Relaxed structures from a DFT study of these cases:
- an O vacancy near the interface of amorphous SiO2 on amorphous InGaZnO4
- an O vacancy with added F near the interface of amorphous SiO2 on amorphous InGaZnO4

They can include metastable forms and reference structures, such as a clean host or a free molecule. Learned potentials proposed many of the starting structures, and made any amorphous part.

A periodic cell (FGa20In20O149Si35Zn20, net moment 1 μB), relaxed in r2SCAN:
245
Lattice="11 0 0 0 11 0 0 0 26.3236" pbc="T T T"
Si 9.304 10.015 0.107
O 7.603 9.846 0.192
O 9.687 0.501 0.442
O 6.787 1.846 0.375
O 4.661 3.613 0.534
O 1.596 7.474 0.533
Zn 8.875 2.148 0.641
Zn 0.491 5.758 0.562
Ga 6.324 0.127 0.746
O 2.146 2.541 0.738
In 5.302 5.662 0.834
O 2.16 10.45 0.822
O 9.572 6 0.943
F 6.744 7.311 1.152
O 10.058 9.005 1.155
Ga 0.958 8.734 1.924
Zn 2.921 3.899 2.053
In 8.876 7.495 2.062
In 1.908 1.021 2.213
O 9.027 3.252 2.2
O 1.04 4.762 2.22
O 6.059 10.762 2.496
O 4.292 5.383 2.645
Zn 4.605 9.392 2.77
Ga 10.671 3.628 2.887
O 2.686 8.465 2.866
O 10.917 7.485 3.119
O 0.736 10.262 3.141
O 6.005 2.847 3.155
O 0.427 2.019 3.308
O 3.513 10.943 3.348
O 3.126 2.541 3.464
Zn 7.862 2.491 3.512
Zn 3.661 6.981 3.735
O 8.167 8.543 3.692
Ga 5.573 4.521 3.778
O 7.033 5.641 3.923
Zn 7.402 10.286 3.892
In 5.046 1.219 4.024
Zn 0.771 5.916 3.978
Ga 2.234 9.876 4.191
O 8.558 0.82 4.257
O 5.135 8.194 4.256
O 10.353 4.533 4.528
In 10.645 0.629 4.675
O 2.426 6.139 4.937
Zn 6.827 7.399 4.907
In 9.953 8.218 4.878
Ga 2.572 2.225 5.205
O 6.14 10.87 5.284
O 1.763 0.573 5.403
O 4.776 4.59 5.441
In 8.388 4.944 5.422
O 7.289 3.14 5.576
O 2.68 9.019 5.722
O 10.656 9.861 5.812
O 4.277 1.908 5.933
O 8.595 6.97 5.897
Zn 5.013 9.304 5.986
O 0.208 6.992 6.113
O 10.121 1.868 6.33
O 1.876 3.577 6.295
Ga 3.175 4.997 6.292
In 7.937 1.243 6.386
Zn 10.877 3.663 6.363
Ga 1.909 7.541 6.53
Ga 5.635 3.501 6.734
O 6.208 7.934 6.945
O 9.457 4.773 7.313
In 1.995 10.495 7.271
O 8.19 10.475 7.44
O 3.04 6.405 7.451
Ga 10.015 6.622 7.533
O 6.146 1.822 7.628
O 6.609 4.907 7.646
O 4.244 10.146 7.596
Ga 4.515 0.964 7.683
Zn 10.053 9.832 7.683
O 4.019 3.918 7.907
Ga 7.522 8.815 7.888
O 2.75 1.28 8.199
O 1.567 8.62 8.181
O 9.226 8.122 8.311
Zn 10.37 1.668 8.369
Zn 5.651 6.597 8.36
O 0.331 0.008 8.497
O 8.496 2.217 8.467
Ga 2.402 3.052 8.451
Ga 7.964 4.027 8.614
O 0.563 3.256 8.756
O 0.374 6.152 8.791
Ga 6.821 1.468 9.428
In 2.287 6.968 9.411
O 4.354 7.628 9.497
O 6.844 9.095 9.595
O 5.031 0.718 9.703
Ga 10.776 4.674 9.674
Zn 4.843 4.115 9.848
In 4.763 9.611 9.752
O 6.627 3.303 9.932
O 8.941 4.907 9.939
Zn 0.928 9.657 9.999
O 3.132 3.046 10.248
O 6.27 6.092 10.428
O 3.472 5.564 10.588
O 2.84 10.122 10.744
O 7.674 0.697 10.869
In 8.361 9.619 10.902
O 10.308 10.327 10.865
In 3.139 1.132 10.967
O 1.38 8.011 11.094
Ga 7.918 5.85 11.222
O 0.531 4.979 11.335
Ga 4.772 6.736 11.318
O 9.765 2.528 11.416
Zn 2.359 4.271 11.533
O 8.956 7.306 11.664
Ga 10.566 0.903 11.819
In 7.735 2.67 11.816
O 1.265 1.606 11.957
O 4.758 8.507 12.035
O 5.702 2.517 12.35
In 0.13 6.917 12.35
Zn 10.566 3.844 12.615
O 7.604 4.652 12.593
In 2.687 8.942 12.721
O 7.571 9.477 12.829
O 3.594 1.113 13.051
O 4.561 5.728 13.079
O 9.919 0.072 13.411
O 2.177 6.873 13.391
Si 5.098 1.539 13.532
O 2.447 4.172 13.463
Ga 5.749 9.203 13.518
O 5.922 0.137 13.645
O 10.225 5.51 13.645
Zn 8.504 7.9 13.553
Zn 7.902 0.216 13.698
O 10.398 8.404 13.699
O 1.363 10.178 13.756
In 5.944 4.222 13.891
Si 3.105 5.63 13.892
In 1.889 2.03 13.98
O 8.204 2.111 14.006
O 10.847 2.698 14.146
Si 10.828 9.902 14.142
O 6.623 7.753 14.391
O 4.061 9.219 14.496
O 5.087 2.532 14.781
Si 9.451 2.56 14.971
Si 9.743 5.464 15.186
O 8.637 6.659 15.404
O 9.073 4.039 15.534
O 6.344 5.297 15.536
O 3.406 5.655 15.483
Si 6.983 6.731 15.612
O 10.37 10.047 15.709
O 2.091 2.023 15.963
O 0.019 5.701 16.133
Si 4.034 9.695 16.061
O 9.703 1.567 16.218
O 5.362 10.598 16.248
O 7.887 10.768 16.442
O 2.724 10.521 16.499
Si 9.49 0.024 16.645
Si 3.575 5.115 17.003
O 6.633 7.408 17.035
Si 2.453 1.009 17.129
O 4.383 3.741 17.052
O 4.2 8.462 17.08
Si 6.498 0.187 17.206
O 6.304 1.785 17.37
O 2.078 4.936 17.622
Si 0.573 5.525 17.626
Si 4.954 2.524 17.915
Si 5.237 7.499 17.856
O 3.777 1.416 17.996
O 4.429 6.112 17.962
O 1.252 0.946 18.215
O 9.898 10.791 18.184
O 0.593 7.019 18.264
O 10.579 4.583 18.501
O 6.449 10.526 18.684
Si 10.902 0.734 19.046
O 10.068 2.101 19.302
O 5.71 8.07 19.308
O 5.357 3.09 19.392
O 2.624 8.137 19.597
Si 1.18 7.406 19.703
Si 10.338 3.613 19.77
Si 5.881 9.596 19.864
O 3.117 4 20.41
O 4.378 9.976 20.361
O 0.259 0.053 20.463
O 0.182 8.416 20.478
Si 4.701 3.854 20.634
O 1.373 6.054 20.558
O 0.651 3.549 20.699
O 9.123 4.168 20.719
O 5.246 5.373 20.831
Si 3.347 8.846 20.869
Si 1.79 4.596 21.081
O 6.805 9.745 21.174
Si 0.614 9.741 21.318
O 2.188 9.609 21.7
O 4.05 7.666 21.755
O 4.966 3.032 22.001
Si 5.021 6.407 22.05
Si 8.834 3.977 22.299
O 6.498 6.942 22.388
O 7.549 3.042 22.519
O 6.097 0.825 22.721
O 1.955 4.745 22.678
O 10.836 9.801 22.714
Si 6.777 10.36 22.687
Si 6.117 2.411 22.939
O 8.902 8.02 22.854
O 10.165 3.419 23.018
O 8.533 5.4 23.105
O 8.342 10.593 23.082
Si 7.837 6.886 23.242
O 4.412 5.564 23.326
Si 9.441 9.462 23.402
O 6.058 9.377 23.723
Si 2.956 5.068 23.886
O 5.788 2.784 24.482
Si 10.602 3.431 24.585
O 2.43 6.356 24.738
O 0.775 2.345 24.811
O 2.991 3.714 24.787
O 7.517 6.955 24.848
O 9.691 9.395 24.987
O 3.028 0.947 25.142
O 2.87 9.093 25.083
O 10.948 4.928 25.151
Si 2.275 2.389 25.447
O 9.182 3.158 25.359
In 6.133 8.503 25.536
In 8.701 5.251 25.601
Si 2.786 7.59 25.724
Si 3.19 10.494 25.896
Si 5.976 3.129 26.048
O 6.856 4.522 26.235
O 4.373 7.319 26.211
O 4.807 10.3 26.319

A periodic cell (FGa20In20O149Si35Zn20, charge +1), relaxed in r2SCAN:
245
Lattice="11 0 0 0 11 0 0 0 26.3236" pbc="T T T"
O 4.814 10.254 0.007
Si 9.304 10 0.106
O 7.6 9.804 0.203
O 6.77 1.826 0.377
O 9.652 0.485 0.472
O 4.666 3.626 0.524
Zn 8.867 2.146 0.648
Zn 0.491 5.737 0.564
O 1.619 7.442 0.552
Ga 6.33 0.102 0.746
O 2.177 2.509 0.737
In 5.329 5.641 0.829
O 2.16 10.41 0.824
O 9.561 5.995 0.926
O 10.08 8.992 1.142
F 6.744 7.274 1.165
Ga 0.987 8.727 1.915
In 8.902 7.493 2.044
Zn 2.927 3.879 2.051
In 1.914 1 2.209
O 9.027 3.239 2.212
O 1.043 4.738 2.217
O 6.065 10.74 2.494
O 4.32 5.377 2.632
Zn 4.612 9.387 2.792
Ga 10.675 3.605 2.891
O 2.711 8.454 2.868
O 6.006 2.824 3.146
O 10.926 7.467 3.109
O 0.749 10.242 3.137
O 0.428 1.993 3.297
O 3.514 10.937 3.343
O 3.127 2.533 3.467
Zn 7.866 2.475 3.524
Zn 3.668 6.965 3.744
O 8.18 8.531 3.656
Ga 5.579 4.495 3.778
O 7.039 5.612 3.907
Zn 7.408 10.269 3.896
In 5.05 1.203 4.027
Zn 0.768 5.896 3.987
O 5.152 8.166 4.248
Ga 2.239 9.87 4.199
O 8.561 0.8 4.265
O 10.353 4.514 4.524
In 10.652 0.615 4.676
O 2.433 6.11 4.922
Zn 6.836 7.377 4.895
In 9.958 8.2 4.866
Ga 2.583 2.208 5.211
O 6.128 10.835 5.269
O 1.774 0.553 5.4
O 4.782 4.575 5.434
In 8.387 4.928 5.425
O 7.298 3.121 5.557
O 2.699 8.997 5.715
O 10.67 9.838 5.79
O 4.291 1.897 5.928
O 8.588 6.958 5.851
Zn 5.017 9.279 5.997
O 0.213 6.97 6.096
O 10.136 1.855 6.327
O 1.882 3.565 6.285
Ga 3.182 4.982 6.293
In 7.961 1.243 6.401
Zn 10.888 3.65 6.377
Ga 1.91 7.53 6.53
Ga 5.636 3.487 6.736
O 6.221 7.92 6.947
O 9.467 4.769 7.295
In 2.015 10.478 7.278
O 3.045 6.396 7.44
O 8.215 10.447 7.393
Ga 10.043 6.6 7.535
O 6.158 1.808 7.62
O 6.628 4.895 7.621
O 4.249 10.133 7.598
Ga 4.524 0.95 7.691
Zn 10.075 9.806 7.671
O 4.025 3.909 7.898
Ga 7.534 8.809 7.888
O 2.755 1.276 8.175
O 1.557 8.602 8.161
O 9.237 8.098 8.276
Zn 10.379 1.65 8.38
Zn 5.671 6.591 8.372
O 8.506 2.212 8.458
Ga 2.408 3.042 8.453
O 0.34 10.99 8.485
Ga 7.966 4.02 8.617
O 0.566 3.248 8.742
O 0.396 6.126 8.779
Ga 6.815 1.47 9.434
In 2.296 6.966 9.408
O 4.359 7.628 9.49
O 6.863 9.107 9.591
O 5.029 0.714 9.695
Ga 10.784 4.66 9.681
In 4.775 9.604 9.775
O 6.63 3.304 9.922
Zn 4.844 4.106 9.861
O 8.95 4.919 9.919
Zn 0.926 9.661 10.015
O 3.133 3.038 10.242
O 6.277 6.094 10.41
O 3.482 5.556 10.577
O 2.841 10.122 10.736
O 7.672 0.698 10.861
In 8.362 9.63 10.931
O 10.304 10.347 10.855
In 3.135 1.13 10.982
O 1.381 8.008 11.081
Ga 7.924 5.85 11.216
O 0.537 4.978 11.334
Ga 4.778 6.73 11.319
O 9.765 2.537 11.407
Zn 2.364 4.268 11.532
O 8.953 7.311 11.658
Ga 10.565 0.913 11.831
In 7.736 2.653 11.834
O 1.265 1.617 11.957
O 4.768 8.512 12.02
O 5.695 2.513 12.335
In 0.136 6.919 12.353
Zn 10.562 3.851 12.618
O 7.603 4.648 12.578
In 2.693 8.94 12.727
O 7.58 9.481 12.852
O 3.592 1.111 13.055
O 4.566 5.729 13.068
O 9.914 0.072 13.409
O 2.184 6.873 13.379
Si 5.099 1.539 13.526
O 2.453 4.173 13.458
Ga 5.751 9.201 13.522
O 5.922 0.137 13.639
O 10.225 5.516 13.642
Zn 8.507 7.892 13.56
O 10.403 8.407 13.691
O 1.362 10.183 13.739
Zn 7.9 0.204 13.773
In 5.949 4.224 13.892
Si 3.111 5.631 13.888
In 1.89 2.036 13.988
O 8.204 2.111 14.009
O 10.845 2.697 14.139
Si 10.83 9.904 14.138
O 6.614 7.739 14.377
O 4.061 9.214 14.489
O 5.092 2.535 14.772
Si 9.453 2.565 14.973
Si 9.745 5.471 15.186
O 8.636 6.665 15.396
O 9.074 4.045 15.529
O 6.351 5.291 15.537
O 3.414 5.654 15.476
Si 6.98 6.731 15.609
O 10.377 10.051 15.705
O 2.085 2.029 15.967
O 0.019 5.705 16.134
Si 4.031 9.692 16.058
O 9.708 1.571 16.216
O 5.366 10.586 16.237
O 7.89 10.774 16.411
O 2.723 10.524 16.485
Si 9.494 0.026 16.641
O 4.385 3.735 17.044
Si 3.578 5.109 16.998
O 6.626 7.414 17.026
Si 2.449 1.007 17.129
O 4.192 8.459 17.077
Si 6.501 0.18 17.195
O 6.303 1.777 17.36
O 2.079 4.929 17.612
Si 0.576 5.522 17.626
Si 4.955 2.518 17.909
Si 5.232 7.497 17.852
O 3.776 1.411 17.992
O 4.431 6.107 17.956
O 1.246 0.937 18.212
O 9.886 10.793 18.182
O 0.6 7.012 18.269
O 10.583 4.578 18.502
O 6.462 10.515 18.671
Si 10.897 0.73 19.047
O 10.066 2.099 19.308
O 5.707 8.066 19.304
O 5.361 3.082 19.385
O 2.632 8.132 19.599
Si 1.19 7.396 19.706
Si 10.34 3.611 19.772
Si 5.884 9.592 19.854
O 3.117 3.973 20.416
O 4.384 9.977 20.356
O 0.253 0.042 20.461
O 0.191 8.402 20.485
Si 4.703 3.844 20.627
O 1.392 6.045 20.561
O 0.649 3.543 20.706
O 9.13 4.174 20.731
O 5.233 5.368 20.822
Si 3.353 8.847 20.868
Si 1.795 4.584 21.082
O 6.805 9.742 21.169
Si 0.619 9.734 21.316
O 2.193 9.61 21.7
O 4.056 7.669 21.762
O 4.983 3.029 21.997
Si 5.018 6.401 22.041
Si 8.845 3.965 22.305
O 6.503 6.921 22.38
O 7.567 3.023 22.525
O 6.096 0.815 22.741
O 1.959 4.733 22.683
O 10.84 9.79 22.714
Si 6.777 10.351 22.681
Si 6.128 2.403 22.935
O 8.904 8.001 22.871
O 10.176 3.41 23.029
O 8.533 5.381 23.142
O 8.341 10.579 23.081
Si 7.831 6.873 23.245
O 4.419 5.556 23.327
Si 9.444 9.452 23.397
O 6.056 9.364 23.718
Si 2.973 5.029 23.883
O 5.803 2.794 24.48
Si 10.609 3.406 24.594
O 0.776 2.316 24.832
O 3.01 3.662 24.767
O 2.454 6.292 24.785
O 7.493 6.941 24.854
O 9.693 9.396 24.985
O 3.034 0.903 25.148
O 2.889 9.045 25.092
O 10.95 4.904 25.166
Si 2.287 2.352 25.441
O 9.183 3.139 25.364
In 6.133 8.493 25.521
In 8.708 5.235 25.574
Si 2.806 7.546 25.739
Si 3.195 10.451 25.899
Si 5.981 3.119 26.045
O 4.402 7.29 26.226
O 6.875 4.504 26.26

A periodic cell (FGa20In20O149Si35Zn20, charge +1), relaxed in HSE06:
245
Lattice="11 0 0 0 11 0 0 0 26.3236" pbc="T T T"
Si 9.287 10.014 0.079
O 7.585 9.814 0.188
O 9.625 0.5 0.424
O 6.746 1.844 0.377
O 4.66 3.654 0.504
Zn 8.848 2.162 0.622
Zn 0.469 5.763 0.555
O 1.622 7.463 0.554
Ga 6.311 0.114 0.726
O 2.179 2.506 0.728
In 5.314 5.654 0.823
O 2.182 10.429 0.824
O 9.539 6.031 0.91
O 10.075 9.024 1.12
F 6.736 7.274 1.151
Ga 0.994 8.745 1.915
In 8.91 7.538 2.016
Zn 2.907 3.88 2.051
In 1.911 1.007 2.206
O 9.02 3.23 2.205
O 1.017 4.741 2.205
O 6.045 10.745 2.472
O 4.316 5.38 2.625
Zn 4.601 9.4 2.816
Ga 10.662 3.603 2.885
O 2.701 8.468 2.878
O 10.913 7.488 3.097
O 0.75 10.258 3.119
O 5.978 2.818 3.175
O 0.406 1.986 3.277
O 3.499 10.948 3.359
O 3.094 2.532 3.465
Zn 7.846 2.49 3.517
O 8.176 8.548 3.625
Zn 3.648 6.969 3.747
Ga 5.551 4.492 3.787
O 7.014 5.591 3.917
Zn 7.399 10.293 3.877
In 5.032 1.199 4.035
Zn 0.753 5.902 3.966
Ga 2.218 9.884 4.204
O 8.543 0.823 4.277
O 5.135 8.163 4.258
O 10.336 4.519 4.511
In 10.633 0.632 4.667
In 9.935 8.197 4.849
O 2.409 6.118 4.923
Zn 6.827 7.377 4.856
Ga 2.565 2.204 5.212
O 6.104 10.831 5.246
O 1.744 0.556 5.402
O 4.753 4.574 5.443
In 8.384 4.942 5.413
O 7.293 3.147 5.573
O 2.658 9.009 5.721
O 10.621 9.85 5.742
O 8.564 6.965 5.808
O 4.27 1.892 5.917
Zn 5.024 9.284 6.005
O 0.189 6.998 6.099
O 10.125 1.867 6.321
O 1.864 3.57 6.265
Ga 3.15 4.985 6.293
In 7.962 1.28 6.405
Zn 10.872 3.665 6.369
Ga 1.886 7.54 6.537
Ga 5.625 3.511 6.743
O 6.223 7.946 6.972
O 9.451 4.8 7.284
In 2.001 10.485 7.281
O 2.995 6.389 7.445
O 8.199 10.483 7.384
Ga 10.037 6.616 7.54
O 6.135 1.827 7.611
O 6.602 4.903 7.645
Zn 10.057 9.826 7.625
O 4.232 10.149 7.593
Ga 4.503 0.966 7.674
O 3.994 3.902 7.898
Ga 7.527 8.851 7.893
O 2.734 1.282 8.146
O 9.222 8.119 8.24
O 1.559 8.616 8.171
Zn 10.368 1.663 8.377
O 8.487 2.235 8.447
Zn 5.698 6.625 8.4
Ga 2.391 3.034 8.465
O 0.32 10.988 8.473
Ga 7.949 4.032 8.619
O 0.554 3.267 8.74
O 0.38 6.15 8.791
Ga 6.777 1.502 9.425
In 2.292 6.982 9.412
O 4.347 7.649 9.501
O 6.855 9.157 9.594
O 5.006 0.727 9.683
Ga 10.779 4.678 9.681
Zn 4.814 4.096 9.845
In 4.752 9.624 9.751
O 6.611 3.322 9.925
O 8.945 4.912 9.918
Zn 0.908 9.666 10.028
O 3.106 3.023 10.251
O 6.294 6.147 10.42
O 3.492 5.563 10.567
O 2.843 10.137 10.749
O 7.65 0.739 10.836
In 8.332 9.711 10.932
O 10.286 10.373 10.867
In 3.135 1.132 11.025
O 1.378 8.005 11.093
Ga 7.931 5.849 11.219
O 0.529 4.981 11.335
Ga 4.78 6.741 11.318
O 9.764 2.52 11.442
Zn 2.362 4.292 11.528
O 8.974 7.283 11.678
In 7.74 2.651 11.84
Ga 10.576 0.911 11.88
O 1.275 1.602 12.003
O 4.751 8.505 12.045
O 5.713 2.507 12.342
In 0.126 6.921 12.361
Zn 10.561 3.851 12.629
O 7.595 4.638 12.567
In 2.692 8.921 12.74
O 7.571 9.497 12.838
O 3.605 1.147 13.08
O 4.568 5.724 13.065
O 9.922 0.051 13.44
O 2.192 6.867 13.378
Si 5.12 1.552 13.54
O 2.463 4.179 13.456
Zn 8.505 7.904 13.544
Ga 5.749 9.206 13.528
O 5.926 0.143 13.658
O 10.239 5.51 13.658
O 10.399 8.394 13.712
Zn 7.904 0.197 13.83
O 1.364 10.138 13.754
In 5.961 4.239 13.889
Si 3.121 5.633 13.89
In 1.909 2.078 14.01
O 8.229 2.106 14.015
O 10.859 2.697 14.152
Si 10.836 9.883 14.164
O 6.643 7.77 14.399
O 4.071 9.225 14.502
O 5.13 2.557 14.773
Si 9.469 2.562 14.982
Si 9.754 5.466 15.197
O 8.648 6.657 15.406
O 9.089 4.038 15.539
O 6.355 5.315 15.519
O 3.418 5.65 15.476
Si 7.001 6.742 15.616
O 10.377 10.038 15.728
O 2.096 2.01 15.979
O 0.023 5.706 16.146
Si 4.046 9.696 16.069
O 9.725 1.564 16.221
O 5.373 10.599 16.253
O 7.895 10.794 16.422
O 2.739 10.517 16.51
Si 9.503 0.026 16.655
Si 3.584 5.119 17
O 6.65 7.408 17.038
Si 2.457 0.998 17.145
O 4.379 3.739 17.053
O 4.22 8.46 17.076
Si 6.505 0.194 17.21
O 6.299 1.786 17.382
O 2.087 4.955 17.616
Si 0.581 5.532 17.635
Si 4.948 2.525 17.921
O 4.446 6.113 17.948
Si 5.253 7.497 17.852
O 3.776 1.417 18.007
O 1.253 0.925 18.223
O 9.889 10.801 18.195
O 0.592 7.021 18.275
O 10.595 4.584 18.509
O 6.471 10.52 18.677
Si 10.904 0.734 19.057
O 10.082 2.106 19.31
O 5.721 8.071 19.301
O 5.345 3.093 19.394
O 2.625 8.139 19.599
Si 1.185 7.407 19.709
Si 10.343 3.618 19.774
Si 5.888 9.595 19.852
O 4.387 9.973 20.348
O 3.108 3.985 20.444
O 0.254 0.051 20.472
O 0.192 8.415 20.487
Si 4.693 3.849 20.638
O 1.385 6.057 20.561
O 0.642 3.56 20.718
O 9.125 4.176 20.721
O 5.227 5.37 20.828
Si 3.353 8.851 20.862
Si 1.783 4.601 21.094
O 6.807 9.754 21.162
Si 0.625 9.741 21.318
O 2.199 9.62 21.694
O 4.051 7.673 21.753
O 4.981 3.03 22
Si 5.006 6.406 22.039
Si 8.838 3.979 22.295
O 6.487 6.927 22.382
O 7.561 3.04 22.517
O 6.111 0.826 22.737
O 1.936 4.766 22.692
O 10.85 9.784 22.718
Si 6.79 10.366 22.669
O 8.895 8.011 22.848
Si 6.131 2.412 22.931
O 10.163 3.425 23.024
O 8.525 5.396 23.119
O 8.355 10.59 23.051
Si 7.826 6.883 23.227
O 4.398 5.567 23.32
Si 9.443 9.455 23.378
O 6.08 9.38 23.709
Si 2.958 5.043 23.886
O 5.808 2.801 24.474
Si 10.592 3.438 24.586
O 0.754 2.349 24.84
O 2.992 3.669 24.757
O 2.457 6.298 24.802
O 7.494 6.954 24.835
O 9.668 9.392 24.966
O 3.002 0.911 25.125
O 2.878 9.057 25.088
O 10.924 4.934 25.154
Si 2.268 2.362 25.433
O 9.169 3.179 25.357
In 6.133 8.505 25.499
In 8.691 5.26 25.569
Si 2.806 7.563 25.74
Si 3.189 10.469 25.882
Si 5.973 3.139 26.035
O 4.404 7.307 26.217
O 6.861 4.525 26.25
O 4.81 10.28 26.286

A periodic cell (FGa20In20O149Si35Zn20, net moment 1 μB), relaxed in HSE06:
245
Lattice="11 0 0 0 11 0 0 0 26.3236" pbc="T T T"
Si 9.295 10.019 0.081
O 7.596 9.851 0.179
O 9.675 0.503 0.396
O 6.773 1.854 0.372
O 4.662 3.627 0.512
O 1.601 7.489 0.534
Zn 8.867 2.152 0.602
Zn 0.475 5.776 0.552
Ga 6.31 0.13 0.727
O 2.151 2.532 0.728
In 5.29 5.665 0.83
O 2.197 10.469 0.822
O 9.556 6.021 0.93
F 6.752 7.307 1.138
O 10.056 9.022 1.134
Ga 0.96 8.734 1.929
In 8.879 7.527 2.029
Zn 2.906 3.891 2.052
In 1.912 1.019 2.209
O 9.028 3.231 2.184
O 1.018 4.754 2.209
O 6.04 10.757 2.474
O 4.286 5.373 2.643
Zn 4.593 9.391 2.787
Ga 10.662 3.612 2.877
O 2.676 8.465 2.877
O 10.905 7.491 3.108
O 0.74 10.266 3.12
O 5.982 2.829 3.182
O 0.411 2.001 3.288
O 3.502 10.94 3.37
O 3.096 2.527 3.46
Zn 7.846 2.489 3.485
Zn 3.646 6.974 3.741
O 8.164 8.545 3.663
Ga 5.546 4.505 3.787
O 7.008 5.609 3.934
Zn 7.397 10.296 3.868
In 5.032 1.203 4.032
Zn 0.758 5.909 3.958
Ga 2.214 9.877 4.196
O 8.544 0.831 4.256
O 5.121 8.187 4.271
O 10.337 4.521 4.513
In 10.626 0.632 4.661
O 2.403 6.135 4.941
Zn 6.822 7.387 4.873
In 9.93 8.198 4.86
Ga 2.554 2.206 5.202
O 6.136 10.867 5.269
O 1.73 0.563 5.404
O 4.746 4.573 5.45
In 8.387 4.94 5.404
O 7.28 3.154 5.595
O 2.635 9.018 5.729
O 10.606 9.858 5.758
O 4.253 1.885 5.918
O 8.574 6.958 5.857
Zn 5.03 9.302 5.994
O 0.184 7.005 6.115
O 10.103 1.864 6.32
O 1.857 3.566 6.274
Ga 3.144 4.984 6.294
In 7.926 1.258 6.378
Zn 10.86 3.658 6.354
Ga 1.886 7.536 6.535
Ga 5.628 3.515 6.742
O 6.216 7.948 6.973
O 9.44 4.787 7.301
In 1.981 10.488 7.271
O 8.18 10.498 7.43
O 2.99 6.384 7.456
Ga 10.007 6.622 7.532
O 6.119 1.829 7.619
Zn 10.04 9.834 7.633
O 4.231 10.151 7.588
Ga 4.491 0.969 7.663
O 6.581 4.904 7.675
O 3.985 3.896 7.904
Ga 7.52 8.847 7.896
O 2.728 1.27 8.171
O 1.569 8.62 8.191
O 9.214 8.128 8.273
Zn 10.351 1.662 8.359
Zn 5.686 6.621 8.393
O 8.472 2.227 8.455
Ga 2.381 3.028 8.461
O 0.31 10.991 8.482
Ga 7.951 4.028 8.612
O 0.548 3.259 8.749
O 0.359 6.16 8.798
Ga 6.783 1.491 9.415
In 2.284 6.971 9.412
O 4.344 7.64 9.509
O 6.839 9.138 9.599
O 5.005 0.72 9.693
Ga 10.772 4.679 9.671
In 4.74 9.621 9.725
Zn 4.812 4.089 9.829
O 6.608 3.311 9.937
O 8.939 4.887 9.936
Zn 0.91 9.649 10.009
O 3.103 3.019 10.255
O 6.295 6.142 10.435
O 3.488 5.559 10.575
O 7.649 0.729 10.841
O 2.844 10.124 10.757
In 8.331 9.701 10.906
O 10.29 10.345 10.877
In 3.143 1.123 11.01
O 1.378 7.996 11.102
Ga 7.929 5.838 11.224
O 0.526 4.97 11.333
Ga 4.778 6.736 11.316
O 9.766 2.5 11.452
Zn 2.36 4.284 11.527
O 8.98 7.267 11.684
In 7.739 2.656 11.818
Ga 10.581 0.891 11.871
O 1.279 1.581 12.004
O 4.746 8.489 12.06
O 5.722 2.503 12.359
In 0.123 6.907 12.356
Zn 10.564 3.835 12.624
O 7.601 4.631 12.579
In 2.691 8.912 12.729
O 7.568 9.487 12.819
O 3.611 1.139 13.075
O 4.569 5.711 13.074
O 9.931 0.04 13.443
O 2.191 6.857 13.386
Si 5.122 1.542 13.545
O 2.462 4.169 13.459
Zn 8.507 7.904 13.534
Ga 5.751 9.198 13.523
O 5.93 0.134 13.664
O 10.244 5.494 13.659
O 10.399 8.381 13.718
Zn 7.91 0.199 13.774
O 1.37 10.121 13.768
In 5.96 4.226 13.887
Si 3.121 5.623 13.891
In 1.914 2.064 14.002
O 8.234 2.098 14.017
O 10.866 2.689 14.157
Si 10.84 9.869 14.167
O 6.659 7.771 14.407
O 4.079 9.22 14.509
O 5.126 2.544 14.783
Si 9.474 2.549 14.981
Si 9.76 5.452 15.197
O 8.656 6.641 15.415
O 9.098 4.024 15.547
O 6.356 5.309 15.516
O 3.418 5.644 15.48
Si 7.011 6.731 15.616
O 10.378 10.023 15.732
O 2.105 1.997 15.974
O 0.033 5.697 16.142
Si 4.057 9.692 16.071
O 9.732 1.551 16.222
O 5.378 10.601 16.262
O 7.901 10.783 16.445
O 2.748 10.507 16.52
Si 9.507 0.015 16.657
Si 3.59 5.117 17.002
O 6.663 7.394 17.043
Si 2.467 0.992 17.144
O 4.385 3.737 17.058
O 4.236 8.456 17.079
Si 6.511 0.193 17.218
O 6.308 1.786 17.389
O 2.094 4.956 17.623
Si 0.587 5.53 17.632
Si 4.956 2.524 17.925
Si 5.266 7.492 17.855
O 3.784 1.415 18.008
O 4.454 6.11 17.951
O 1.267 0.92 18.226
O 9.906 10.789 18.197
O 0.591 7.021 18.27
O 10.6 4.579 18.502
O 6.472 10.523 18.686
Si 10.916 0.726 19.055
O 10.095 2.099 19.299
O 5.734 8.068 19.302
O 5.35 3.094 19.397
O 2.625 8.139 19.592
Si 1.184 7.407 19.704
Si 10.35 3.611 19.767
Si 5.895 9.592 19.858
O 4.391 9.967 20.344
O 3.118 3.996 20.439
O 0.263 0.05 20.474
O 0.194 8.417 20.482
Si 4.701 3.851 20.645
O 1.383 6.056 20.552
O 0.653 3.557 20.705
O 9.126 4.16 20.701
O 5.245 5.367 20.835
Si 3.356 8.846 20.857
Si 1.788 4.603 21.091
O 6.814 9.752 21.165
Si 0.629 9.739 21.322
O 4.054 7.666 21.741
O 2.204 9.614 21.689
O 4.98 3.022 22
Si 5.016 6.407 22.045
Si 8.836 3.982 22.28
O 6.49 6.939 22.387
O 7.558 3.043 22.504
O 6.121 0.826 22.726
O 1.937 4.771 22.685
O 10.858 9.783 22.721
Si 6.802 10.365 22.675
O 8.903 8.02 22.828
Si 6.134 2.41 22.935
O 10.164 3.43 23.006
O 8.371 10.596 23.045
O 8.532 5.405 23.07
Si 7.841 6.886 23.219
O 4.395 5.572 23.316
Si 9.449 9.454 23.383
O 6.101 9.38 23.714
Si 2.945 5.079 23.887
O 5.808 2.792 24.473
Si 10.594 3.457 24.571
O 0.76 2.372 24.815
O 2.979 3.721 24.777
O 2.434 6.362 24.75
O 7.53 6.953 24.825
O 9.672 9.382 24.968
O 3.004 0.954 25.115
O 10.927 4.951 25.137
O 2.861 9.103 25.078
O 9.174 3.189 25.341
Si 2.264 2.396 25.437
In 6.142 8.503 25.515
In 8.69 5.266 25.598
Si 2.789 7.605 25.724
Si 3.193 10.51 25.876
Si 5.977 3.142 26.038
O 6.851 4.533 26.233
O 4.377 7.332 26.204
O 4.812 10.323 26.267
